Relaxed surfaces of CoMn2As3 (P63/mmc)

Miller indices refer to the conventional cell with roughly a = 3.7 Å, c = 16.1 Å. A slab's termination, or an adsorbate's site, needn't be the most stable one. Unless it was free, the lattice is the bulk crystal's, which may come from another functional.

A (10-13) slab (48 As, 16 Co and 32 Mn atoms, net moment 110.3 μB), relaxed in RPBE with the first 42 atoms held:
96
Lattice="7.3839 0 0 1.846 18.8439 0 0 0 25.3512" pbc="T T F"
As 1.846 5.271 10.975
As 5.538 5.271 10.975
As 1.846 17.994 11.07
As 5.538 17.994 11.07
As 3.692 11.874 11.165
As 7.384 11.874 11.165
Co 3.692 3.726 11.3
Co 7.384 3.726 11.3
Mn 1.846 10.06 11.331
Mn 5.538 10.06 11.331
Mn 3.692 16.235 11.268
Mn 7.384 16.235 11.268
As 1.846 14.421 11.434
As 5.538 14.421 11.434
As 3.692 8.301 11.529
As 7.384 8.301 11.529
As 1.846 2.181 11.624
As 5.538 2.181 11.624
Mn 3.692 6 12.644
Mn 7.384 6 12.644
Co 1.846 12.334 12.676
Co 5.538 12.334 12.676
Mn 3.692 18.668 12.707
Mn 7.384 18.668 12.707
As 3.692 3.643 13.727
As 7.384 3.643 13.727
As 3.692 16.367 13.822
As 7.384 16.367 13.822
As 1.846 10.246 13.917
As 5.538 10.246 13.917
Mn 1.846 14.608 14.02
Mn 5.538 14.608 14.02
Co 1.846 2.098 14.052
Co 5.538 2.098 14.052
Mn 3.692 8.433 14.083
Mn 7.384 8.433 14.083
As 3.692 12.794 14.186
As 7.384 12.794 14.186
As 1.846 6.674 14.281
As 5.538 6.674 14.281
As 3.692 0.553 14.376
As 7.384 0.553 14.376
Mn 5.542 2.907 7.655
Mn 7.391 9.016 7.673
As 7.366 6.681 8.106
As 5.572 0.533 8.168
As 3.721 6.738 8.177
As 1.9 0.85 8.271
As 1.818 13.372 8.319
As 5.553 13.388 8.301
Mn 2.084 17.864 8.538
As 3.89 16.014 8.554
As 7.152 16.09 8.645
Co 1.844 5.331 8.686
Co 5.555 5.263 8.692
As 5.416 9.886 8.701
As 1.952 9.951 8.703
Mn 7.337 11.581 8.745
Mn 3.733 11.685 8.679
Mn 5.427 17.862 8.654
As 7.505 3.741 8.8
As 3.618 3.837 8.807
Co 1.823 15.487 9.338
Mn 1.874 7.627 9.807
Mn 5.51 7.599 9.84
Mn 7.372 1.44 9.921
Mn 3.747 1.474 9.896
Co 3.743 13.934 9.878
Co 7.306 13.925 9.865
Mn 1.895 4.369 15.431
Mn 5.522 4.362 15.455
Co 3.612 10.743 15.487
Co 7.435 10.735 15.472
Mn 1.824 17.058 15.519
Mn 5.572 17.056 15.528
Co 5.516 9.186 16.019
As 5.634 1.997 16.541
As 1.748 2.073 16.554
Mn 3.645 13.089 16.606
As 5.642 14.729 16.641
Co 7.4 0.495 16.666
Co 3.7 0.56 16.66
Mn 1.737 6.809 16.701
As 3.462 8.578 16.707
Mn 7.419 12.986 16.671
As 1.722 14.778 16.659
Mn 5.774 6.804 16.805
As 7.583 8.655 16.794
As 5.508 11.301 17.034
As 7.446 4.978 17.08
As 1.858 11.284 17.05
As 3.723 5.291 17.184
As 7.374 17.926 17.171
As 3.73 17.99 17.243
Mn 3.707 2.917 17.695
Mn 3.701 15.654 17.684

A (10-13) slab with H added as an adsorbate (48 As, 16 Co, 1 H and 32 Mn atoms, net moment 110.2 μB), relaxed in RPBE with the first 51 atoms held:
97
Lattice="7.3839 0 0 1.846 18.8439 0 0 0 25.3512" pbc="T T F"
Mn 5.542 2.907 6.405
Mn 7.391 9.016 6.423
As 5.572 0.533 6.918
As 3.721 6.738 6.927
As 7.366 6.681 6.856
As 1.9 0.85 7.021
As 1.818 13.372 7.069
As 5.553 13.388 7.051
As 3.89 16.014 7.304
Mn 2.084 17.864 7.288
Co 1.844 5.331 7.436
Co 5.555 5.263 7.442
Mn 3.733 11.685 7.429
As 7.152 16.09 7.395
Mn 5.427 17.862 7.404
As 5.416 9.886 7.451
As 1.952 9.951 7.453
Mn 7.337 11.581 7.495
As 7.505 3.741 7.55
As 3.618 3.837 7.557
Co 1.823 15.487 8.088
Mn 3.747 1.474 8.646
Mn 1.874 7.627 8.557
Mn 5.51 7.599 8.59
Co 3.743 13.934 8.628
Co 7.306 13.925 8.615
Mn 7.372 1.44 8.671
As 1.846 5.271 9.725
As 5.538 5.271 9.725
As 1.846 17.994 9.82
As 5.538 17.994 9.82
As 3.692 11.874 9.915
As 7.384 11.874 9.915
Co 3.692 3.726 10.05
Co 7.384 3.726 10.05
Mn 3.692 16.235 10.018
Mn 7.384 16.235 10.018
Mn 1.846 10.06 10.081
Mn 5.538 10.06 10.081
As 1.846 14.421 10.184
As 5.538 14.421 10.184
As 3.692 8.301 10.279
As 7.384 8.301 10.279
As 1.846 2.181 10.374
As 5.538 2.181 10.374
Mn 3.692 6 11.394
Mn 7.384 6 11.394
Co 1.846 12.334 11.426
Co 5.538 12.334 11.426
Mn 3.692 18.668 11.457
Mn 7.384 18.668 11.457
As 3.703 3.623 12.482
As 7.395 3.665 12.5
As 3.715 16.39 12.611
As 7.37 16.378 12.611
As 1.833 10.252 12.713
As 5.532 10.261 12.682
Co 1.831 2.082 12.808
Co 5.566 2.088 12.79
Mn 1.854 14.625 12.817
Mn 3.679 8.411 12.929
As 3.684 12.777 12.883
As 7.392 12.77 12.893
Mn 5.537 14.594 12.859
As 1.847 6.644 12.968
As 5.537 6.604 12.995
Mn 7.382 8.401 12.954
As 7.388 0.521 13.067
As 3.698 0.585 13.173
Mn 5.505 4.346 14.223
Mn 1.916 4.369 14.18
Co 7.427 10.746 14.235
Co 3.62 10.759 14.232
Mn 1.826 17.058 14.27
Mn 5.574 17.113 14.349
Co 5.514 9.234 14.821
As 5.65 2 15.217
As 1.719 2.087 15.244
Mn 3.656 13.121 15.309
Co 7.397 0.5 15.379
Mn 1.753 6.817 15.397
Mn 7.417 13.018 15.376
As 1.727 14.795 15.428
Mn 5.727 6.811 15.506
As 3.471 8.598 15.513
As 5.658 14.766 15.46
Co 3.692 0.564 15.566
As 7.569 8.657 15.593
As 7.44 4.999 15.802
As 1.862 11.324 15.78
As 5.506 11.356 15.792
As 3.712 5.252 15.944
As 7.423 17.911 15.969
As 3.677 17.979 16.037
Mn 3.703 2.863 16.459
Mn 3.693 15.644 16.501
H 3.7 1.122 17.065

A (10-13) slab with H added as an adsorbate (48 As, 16 Co, 1 H and 32 Mn atoms, net moment 110.2 μB), relaxed in RPBE with the first 51 atoms held:
97
Lattice="7.3839 0 0 1.846 18.8439 0 0 0 25.3512" pbc="T T F"
Mn 3.707 2.917 6.406
Mn 3.701 15.654 6.418
As 3.723 5.291 6.917
As 7.374 17.926 6.93
As 3.73 17.99 6.858
As 7.446 4.978 7.022
As 1.858 11.284 7.051
As 5.508 11.301 7.067
Mn 5.774 6.804 7.296
As 7.583 8.655 7.307
Co 7.4 0.495 7.435
Co 3.7 0.56 7.441
Mn 1.737 6.809 7.4
As 3.462 8.578 7.394
Mn 7.419 12.986 7.43
As 1.722 14.778 7.442
As 1.748 2.073 7.547
Mn 3.645 13.089 7.495
As 5.642 14.729 7.461
As 5.634 1.997 7.56
Co 5.516 9.186 8.083
Mn 5.522 4.362 8.646
Co 3.612 10.743 8.614
Co 7.435 10.735 8.629
Mn 1.824 17.058 8.582
Mn 5.572 17.056 8.573
Mn 1.895 4.369 8.67
As 3.692 0.553 9.725
As 7.384 0.553 9.725
As 1.846 6.674 9.82
As 5.538 6.674 9.82
As 3.692 12.794 9.915
As 7.384 12.794 9.915
Co 1.846 2.098 10.05
Co 5.538 2.098 10.05
Mn 3.692 8.433 10.018
Mn 7.384 8.433 10.018
Mn 1.846 14.608 10.081
Mn 5.538 14.608 10.081
As 1.846 10.246 10.184
As 5.538 10.246 10.184
As 3.692 16.367 10.279
As 7.384 16.367 10.279
As 3.692 3.643 10.374
As 7.384 3.643 10.374
Co 1.846 12.334 11.426
Co 5.538 12.334 11.426
Mn 3.692 18.668 11.394
Mn 7.384 18.668 11.394
Mn 3.692 6 11.457
Mn 7.384 6 11.457
As 1.849 2.163 12.5
As 5.547 2.198 12.482
As 3.694 8.288 12.615
As 7.377 8.28 12.611
As 1.838 14.411 12.672
As 5.524 14.414 12.713
Co 3.675 3.74 12.792
Co 7.405 3.743 12.803
Mn 5.539 10.047 12.841
Mn 1.843 10.072 12.837
As 3.701 11.898 12.892
As 7.372 11.89 12.882
Mn 7.349 16.26 12.923
Mn 3.709 16.269 12.952
As 1.844 18.036 13.001
As 5.537 18.05 12.969
As 1.847 5.303 13.079
As 5.543 5.241 13.163
Mn 3.764 1.484 14.211
Mn 7.352 1.451 14.19
Co 3.727 13.925 14.232
Co 7.316 13.911 14.226
Mn 5.512 7.543 14.322
Mn 1.868 7.633 14.304
Co 1.818 15.454 14.797
As 7.531 3.737 15.238
As 3.596 3.834 15.218
Mn 7.324 11.554 15.309
Co 1.847 5.33 15.388
As 1.949 9.939 15.431
Mn 3.737 11.658 15.375
Mn 5.44 17.856 15.391
As 5.403 9.852 15.458
As 7.157 16.074 15.507
Mn 2.043 17.864 15.523
Co 5.557 5.266 15.56
As 3.873 16.015 15.596
As 1.894 0.836 15.806
As 1.812 13.327 15.781
As 5.552 13.359 15.774
As 5.558 0.572 15.944
As 7.413 6.698 16.037
As 3.674 6.761 15.969
Mn 5.541 2.964 16.451
Mn 7.395 9.031 16.496
H 5.55 4.705 17.056

A (10-13) slab with H added as an adsorbate (48 As, 16 Co, 1 H and 32 Mn atoms, net moment 109.1 μB), relaxed in RPBE with the first 51 atoms held:
97
Lattice="7.3839 0 0 1.846 18.8439 0 0 0 25.3512" pbc="T T F"
Mn 5.542 2.907 6.405
Mn 7.391 9.016 6.423
As 5.572 0.533 6.918
As 3.721 6.738 6.927
As 7.366 6.681 6.856
As 1.9 0.85 7.021
As 1.818 13.372 7.069
As 5.553 13.388 7.051
As 3.89 16.014 7.304
Mn 2.084 17.864 7.288
Co 1.844 5.331 7.436
Co 5.555 5.263 7.442
Mn 3.733 11.685 7.429
As 7.152 16.09 7.395
Mn 5.427 17.862 7.404
As 5.416 9.886 7.451
As 1.952 9.951 7.453
Mn 7.337 11.581 7.495
As 7.505 3.741 7.55
As 3.618 3.837 7.557
Co 1.823 15.487 8.088
Mn 3.747 1.474 8.646
Mn 1.874 7.627 8.557
Mn 5.51 7.599 8.59
Co 3.743 13.934 8.628
Co 7.306 13.925 8.615
Mn 7.372 1.44 8.671
As 1.846 5.271 9.725
As 5.538 5.271 9.725
As 1.846 17.994 9.82
As 5.538 17.994 9.82
As 3.692 11.874 9.915
As 7.384 11.874 9.915
Co 3.692 3.726 10.05
Co 7.384 3.726 10.05
Mn 3.692 16.235 10.018
Mn 7.384 16.235 10.018
Mn 1.846 10.06 10.081
Mn 5.538 10.06 10.081
As 1.846 14.421 10.184
As 5.538 14.421 10.184
As 3.692 8.301 10.279
As 7.384 8.301 10.279
As 1.846 2.181 10.374
As 5.538 2.181 10.374
Mn 3.692 6 11.394
Mn 7.384 6 11.394
Co 1.846 12.334 11.426
Co 5.538 12.334 11.426
Mn 3.692 18.668 11.457
Mn 7.384 18.668 11.457
As 3.7 3.623 12.487
As 7.399 3.657 12.511
As 3.704 16.394 12.593
As 7.378 16.383 12.586
As 1.838 10.261 12.717
As 5.522 10.267 12.682
Co 1.839 2.071 12.846
Co 5.558 2.084 12.816
Mn 1.857 14.634 12.785
Mn 5.532 14.606 12.808
Mn 3.681 8.42 12.935
As 3.679 12.803 12.924
As 7.393 12.787 12.881
As 1.846 6.647 12.964
As 5.539 6.605 12.99
Mn 7.38 8.411 12.961
As 7.386 0.533 13.06
As 3.699 0.567 13.097
Mn 5.518 4.347 14.227
Mn 1.907 4.372 14.193
Co 7.419 10.77 14.222
Mn 1.824 17.081 14.241
Co 3.614 10.791 14.254
Mn 5.575 17.087 14.261
Co 5.512 9.266 14.83
As 5.631 1.974 15.291
As 1.745 2.083 15.34
As 1.682 14.849 15.34
As 5.691 14.807 15.347
Co 7.42 0.494 15.367
Co 3.672 0.559 15.391
Mn 1.737 6.846 15.382
Mn 7.42 13.034 15.367
Mn 3.639 13.153 15.408
Mn 5.755 6.838 15.485
As 3.471 8.61 15.513
As 7.571 8.69 15.598
As 7.442 5.02 15.812
As 1.842 11.325 15.784
As 5.512 11.38 15.795
As 3.719 5.318 15.924
As 3.717 17.918 15.946
As 7.377 17.949 15.906
Mn 3.72 2.947 16.42
Mn 3.697 15.549 16.489
H 3.657 13.864 17.007

A (10-13) slab with S added as an adsorbate (48 As, 16 Co, 32 Mn and 1 S atoms, net moment 109.6 μB), relaxed in RPBE with the first 51 atoms held:
97
Lattice="7.3839 0 0 1.846 18.8439 0 0 0 25.3512" pbc="T T F"
Mn 5.542 2.907 6.405
Mn 7.391 9.016 6.423
As 5.572 0.533 6.918
As 3.721 6.738 6.927
As 7.366 6.681 6.856
As 1.9 0.85 7.021
As 1.818 13.372 7.069
As 5.553 13.388 7.051
As 3.89 16.014 7.304
Mn 2.084 17.864 7.288
Co 1.844 5.331 7.436
Co 5.555 5.263 7.442
Mn 3.733 11.685 7.429
As 7.152 16.09 7.395
Mn 5.427 17.862 7.404
As 5.416 9.886 7.451
As 1.952 9.951 7.453
Mn 7.337 11.581 7.495
As 7.505 3.741 7.55
As 3.618 3.837 7.557
Co 1.823 15.487 8.088
Mn 3.747 1.474 8.646
Mn 1.874 7.627 8.557
Mn 5.51 7.599 8.59
Co 3.743 13.934 8.628
Co 7.306 13.925 8.615
Mn 7.372 1.44 8.671
As 1.846 5.271 9.725
As 5.538 5.271 9.725
As 1.846 17.994 9.82
As 5.538 17.994 9.82
As 3.692 11.874 9.915
As 7.384 11.874 9.915
Co 3.692 3.726 10.05
Co 7.384 3.726 10.05
Mn 3.692 16.235 10.018
Mn 7.384 16.235 10.018
Mn 1.846 10.06 10.081
Mn 5.538 10.06 10.081
As 1.846 14.421 10.184
As 5.538 14.421 10.184
As 3.692 8.301 10.279
As 7.384 8.301 10.279
As 1.846 2.181 10.374
As 5.538 2.181 10.374
Mn 3.692 6 11.394
Mn 7.384 6 11.394
Co 1.846 12.334 11.426
Co 5.538 12.334 11.426
Mn 3.692 18.668 11.457
Mn 7.384 18.668 11.457
As 3.7 3.623 12.486
As 7.402 3.656 12.51
As 3.702 16.404 12.6
As 7.375 16.378 12.578
As 1.84 10.259 12.709
As 5.508 10.258 12.659
Co 5.558 2.086 12.807
Mn 1.867 14.642 12.764
Mn 5.515 14.612 12.795
Co 1.841 2.066 12.851
Mn 3.665 8.412 12.916
Mn 7.396 8.403 12.944
As 7.391 12.808 12.889
As 1.846 6.633 12.964
As 5.539 6.618 13.003
As 3.678 12.8 12.961
As 7.383 0.535 13.059
As 3.705 0.57 13.096
Mn 5.522 4.349 14.219
Mn 1.911 4.359 14.196
Co 7.396 10.763 14.171
Mn 1.816 17.08 14.239
Co 3.614 10.76 14.268
Mn 5.58 17.082 14.26
Co 5.519 9.208 14.778
As 5.634 1.97 15.278
As 1.723 14.834 15.324
As 5.645 14.791 15.34
Co 3.673 0.546 15.392
Co 7.419 0.478 15.371
As 1.746 2.068 15.35
Mn 1.736 6.827 15.381
Mn 7.419 13.019 15.395
Mn 5.772 6.814 15.516
As 3.476 8.582 15.499
Mn 3.62 13.072 15.511
As 7.581 8.677 15.58
As 7.448 4.994 15.817
As 1.8 11.248 15.78
As 5.541 11.31 15.781
As 3.722 5.299 15.922
As 3.719 17.908 15.935
As 7.374 17.947 15.905
Mn 3.726 2.927 16.434
Mn 3.694 15.547 16.678
S 3.633 13.638 17.769

A (10-13) slab with S added as an adsorbate (48 As, 16 Co, 32 Mn and 1 S atoms, net moment 109.7 μB), relaxed in RPBE with the first 51 atoms held:
97
Lattice="7.3839 0 0 1.846 18.8439 0 0 0 25.3512" pbc="T T F"
Mn 3.707 2.917 6.406
Mn 3.701 15.654 6.418
As 3.723 5.291 6.917
As 7.374 17.926 6.93
As 3.73 17.99 6.858
As 7.446 4.978 7.022
As 1.858 11.284 7.051
As 5.508 11.301 7.067
Mn 5.774 6.804 7.296
As 7.583 8.655 7.307
Co 7.4 0.495 7.435
Co 3.7 0.56 7.441
Mn 1.737 6.809 7.4
As 3.462 8.578 7.394
Mn 7.419 12.986 7.43
As 1.722 14.778 7.442
As 1.748 2.073 7.547
Mn 3.645 13.089 7.495
As 5.642 14.729 7.461
As 5.634 1.997 7.56
Co 5.516 9.186 8.083
Mn 5.522 4.362 8.646
Co 3.612 10.743 8.614
Co 7.435 10.735 8.629
Mn 1.824 17.058 8.582
Mn 5.572 17.056 8.573
Mn 1.895 4.369 8.67
As 3.692 0.553 9.725
As 7.384 0.553 9.725
As 1.846 6.674 9.82
As 5.538 6.674 9.82
As 3.692 12.794 9.915
As 7.384 12.794 9.915
Co 1.846 2.098 10.05
Co 5.538 2.098 10.05
Mn 3.692 8.433 10.018
Mn 7.384 8.433 10.018
Mn 1.846 14.608 10.081
Mn 5.538 14.608 10.081
As 1.846 10.246 10.184
As 5.538 10.246 10.184
As 3.692 16.367 10.279
As 7.384 16.367 10.279
As 3.692 3.643 10.374
As 7.384 3.643 10.374
Co 1.846 12.334 11.426
Co 5.538 12.334 11.426
Mn 3.692 18.668 11.394
Mn 7.384 18.668 11.394
Mn 3.692 6 11.457
Mn 7.384 6 11.457
As 1.846 2.175 12.508
As 5.557 2.199 12.485
As 3.687 8.291 12.58
As 7.39 8.264 12.603
As 1.815 14.413 12.646
As 5.532 14.405 12.709
Co 3.688 3.741 12.808
Mn 5.558 10.029 12.766
Mn 1.823 10.056 12.793
Co 7.395 3.762 12.854
As 3.697 11.862 12.889
Mn 3.729 16.267 12.937
Mn 7.33 16.258 12.906
As 7.37 11.87 12.961
As 1.846 18.015 13.018
As 5.537 18.06 12.962
As 1.856 5.288 13.075
As 5.535 5.264 13.08
Mn 3.761 1.487 14.211
Mn 7.374 1.45 14.197
Mn 5.506 7.578 14.24
Co 3.696 13.913 14.167
Mn 1.89 7.61 14.275
Co 7.31 13.916 14.265
Co 1.825 15.498 14.741
As 3.627 3.87 15.276
As 5.41 9.838 15.318
As 1.948 9.896 15.344
As 7.515 3.744 15.353
Co 5.593 5.278 15.376
Co 1.831 5.351 15.385
Mn 3.725 11.664 15.398
Mn 5.425 17.847 15.373
Mn 7.311 11.606 15.51
As 7.163 16.093 15.493
Mn 2.096 17.867 15.547
As 3.889 15.997 15.579
As 1.916 0.847 15.822
As 1.846 13.391 15.772
As 5.493 13.43 15.772
As 5.566 0.526 15.922
As 3.731 6.715 15.912
As 7.377 6.769 15.937
Mn 5.526 2.898 16.433
Mn 7.372 9.131 16.674
S 7.338 11.039 17.767

A (10-13) slab with S added as an adsorbate (48 As, 16 Co, 32 Mn and 1 S atoms, net moment 109.3 μB), relaxed in RPBE with the first 51 atoms held:
97
Lattice="7.3839 0 0 1.846 18.8439 0 0 0 25.3512" pbc="T T F"
Mn 5.542 2.907 6.405
Mn 7.391 9.016 6.423
As 5.572 0.533 6.918
As 3.721 6.738 6.927
As 7.366 6.681 6.856
As 1.9 0.85 7.021
As 1.818 13.372 7.069
As 5.553 13.388 7.051
As 3.89 16.014 7.304
Mn 2.084 17.864 7.288
Co 1.844 5.331 7.436
Co 5.555 5.263 7.442
Mn 3.733 11.685 7.429
As 7.152 16.09 7.395
Mn 5.427 17.862 7.404
As 5.416 9.886 7.451
As 1.952 9.951 7.453
Mn 7.337 11.581 7.495
As 7.505 3.741 7.55
As 3.618 3.837 7.557
Co 1.823 15.487 8.088
Mn 3.747 1.474 8.646
Mn 1.874 7.627 8.557
Mn 5.51 7.599 8.59
Co 3.743 13.934 8.628
Co 7.306 13.925 8.615
Mn 7.372 1.44 8.671
As 1.846 5.271 9.725
As 5.538 5.271 9.725
As 1.846 17.994 9.82
As 5.538 17.994 9.82
As 3.692 11.874 9.915
As 7.384 11.874 9.915
Co 3.692 3.726 10.05
Co 7.384 3.726 10.05
Mn 3.692 16.235 10.018
Mn 7.384 16.235 10.018
Mn 1.846 10.06 10.081
Mn 5.538 10.06 10.081
As 1.846 14.421 10.184
As 5.538 14.421 10.184
As 3.692 8.301 10.279
As 7.384 8.301 10.279
As 1.846 2.181 10.374
As 5.538 2.181 10.374
Mn 3.692 6 11.394
Mn 7.384 6 11.394
Co 1.846 12.334 11.426
Co 5.538 12.334 11.426
Mn 3.692 18.668 11.457
Mn 7.384 18.668 11.457
As 3.702 3.614 12.471
As 7.398 3.685 12.521
As 3.721 16.382 12.597
As 7.367 16.37 12.601
As 1.826 10.251 12.713
As 5.528 10.259 12.68
Co 1.829 2.086 12.8
Co 5.568 2.094 12.782
Mn 1.857 14.62 12.814
Mn 3.669 8.411 12.926
As 3.685 12.776 12.882
As 7.391 12.77 12.894
Mn 5.537 14.59 12.855
As 1.848 6.626 12.97
As 5.536 6.602 13.005
Mn 7.387 8.395 12.962
As 7.387 0.53 13.067
As 3.698 0.606 13.217
Mn 5.463 4.343 14.232
Mn 1.967 4.366 14.2
Co 7.416 10.746 14.234
Co 3.616 10.758 14.225
Mn 1.837 17.056 14.234
Mn 5.575 17.11 14.339
Co 5.501 9.225 14.814
As 5.651 2.008 15.204
As 1.727 2.093 15.234
Mn 3.649 13.118 15.307
Co 7.399 0.484 15.392
Mn 1.726 6.823 15.388
Mn 7.417 13.02 15.378
As 1.728 14.802 15.423
Mn 5.77 6.807 15.503
As 3.456 8.601 15.507
As 5.648 14.763 15.451
Co 3.711 0.516 15.619
As 7.562 8.672 15.602
As 7.446 4.975 15.773
As 1.86 11.32 15.778
As 5.498 11.351 15.788
As 3.714 5.304 15.968
As 3.662 17.942 16.008
As 7.454 17.866 15.957
Mn 3.703 2.914 16.353
Mn 3.69 15.62 16.551
S 3.706 1.287 17.755

A (10-13) slab (48 As, 16 Co and 32 Mn atoms, net moment 109.6 μB), relaxed in RPBE with the first 51 atoms held:
96
Lattice="7.3839 0 0 1.846 18.8439 0 0 0 25.3512" pbc="T T F"
Mn 5.542 2.907 6.405
Mn 7.391 9.016 6.423
As 5.572 0.533 6.918
As 3.721 6.738 6.927
As 7.366 6.681 6.856
As 1.9 0.85 7.021
As 1.818 13.372 7.069
As 5.553 13.388 7.051
As 3.89 16.014 7.304
Mn 2.084 17.864 7.288
Co 1.844 5.331 7.436
Co 5.555 5.263 7.442
Mn 3.733 11.685 7.429
As 7.152 16.09 7.395
Mn 5.427 17.862 7.404
As 5.416 9.886 7.451
As 1.952 9.951 7.453
Mn 7.337 11.581 7.495
As 7.505 3.741 7.55
As 3.618 3.837 7.557
Co 1.823 15.487 8.088
Mn 3.747 1.474 8.646
Mn 1.874 7.627 8.557
Mn 5.51 7.599 8.59
Co 3.743 13.934 8.628
Co 7.306 13.925 8.615
Mn 7.372 1.44 8.671
As 1.846 5.271 9.725
As 5.538 5.271 9.725
As 1.846 17.994 9.82
As 5.538 17.994 9.82
As 3.692 11.874 9.915
As 7.384 11.874 9.915
Co 3.692 3.726 10.05
Co 7.384 3.726 10.05
Mn 3.692 16.235 10.018
Mn 7.384 16.235 10.018
Mn 1.846 10.06 10.081
Mn 5.538 10.06 10.081
As 1.846 14.421 10.184
As 5.538 14.421 10.184
As 3.692 8.301 10.279
As 7.384 8.301 10.279
As 1.846 2.181 10.374
As 5.538 2.181 10.374
Mn 3.692 6 11.394
Mn 7.384 6 11.394
Co 1.846 12.334 11.426
Co 5.538 12.334 11.426
Mn 3.692 18.668 11.457
Mn 7.384 18.668 11.457
As 3.702 3.621 12.482
As 7.399 3.656 12.506
As 3.704 16.393 12.61
As 7.378 16.38 12.607
As 1.83 10.258 12.715
As 5.528 10.267 12.683
Co 1.84 2.074 12.842
Co 5.559 2.084 12.818
Mn 1.851 14.626 12.827
Mn 5.537 14.601 12.845
Mn 3.679 8.421 12.928
As 3.682 12.787 12.881
As 7.393 12.782 12.89
As 5.538 6.612 12.987
As 1.846 6.653 12.959
Mn 7.378 8.409 12.964
As 7.388 0.524 13.057
As 3.698 0.558 13.092
Mn 1.912 4.388 14.176
Mn 5.515 4.36 14.215
Co 3.616 10.778 14.231
Co 7.42 10.765 14.231
Mn 1.82 17.078 14.281
Mn 5.578 17.084 14.3
Co 5.506 9.262 14.829
As 5.638 2.016 15.297
As 1.743 2.115 15.33
Mn 3.642 13.145 15.307
Co 7.41 0.53 15.36
Co 3.693 0.597 15.382
Mn 1.73 6.852 15.376
Mn 7.423 13.032 15.372
As 1.718 14.821 15.443
As 5.651 14.77 15.434
Mn 5.767 6.841 15.483
As 3.464 8.615 15.507
As 7.569 8.696 15.602
As 7.445 5.021 15.799
As 1.859 11.335 15.781
As 5.5 11.382 15.795
As 3.718 5.336 15.912
As 7.382 17.98 15.926
As 3.726 18.027 15.979
Mn 3.715 2.967 16.425
Mn 3.702 15.698 16.443
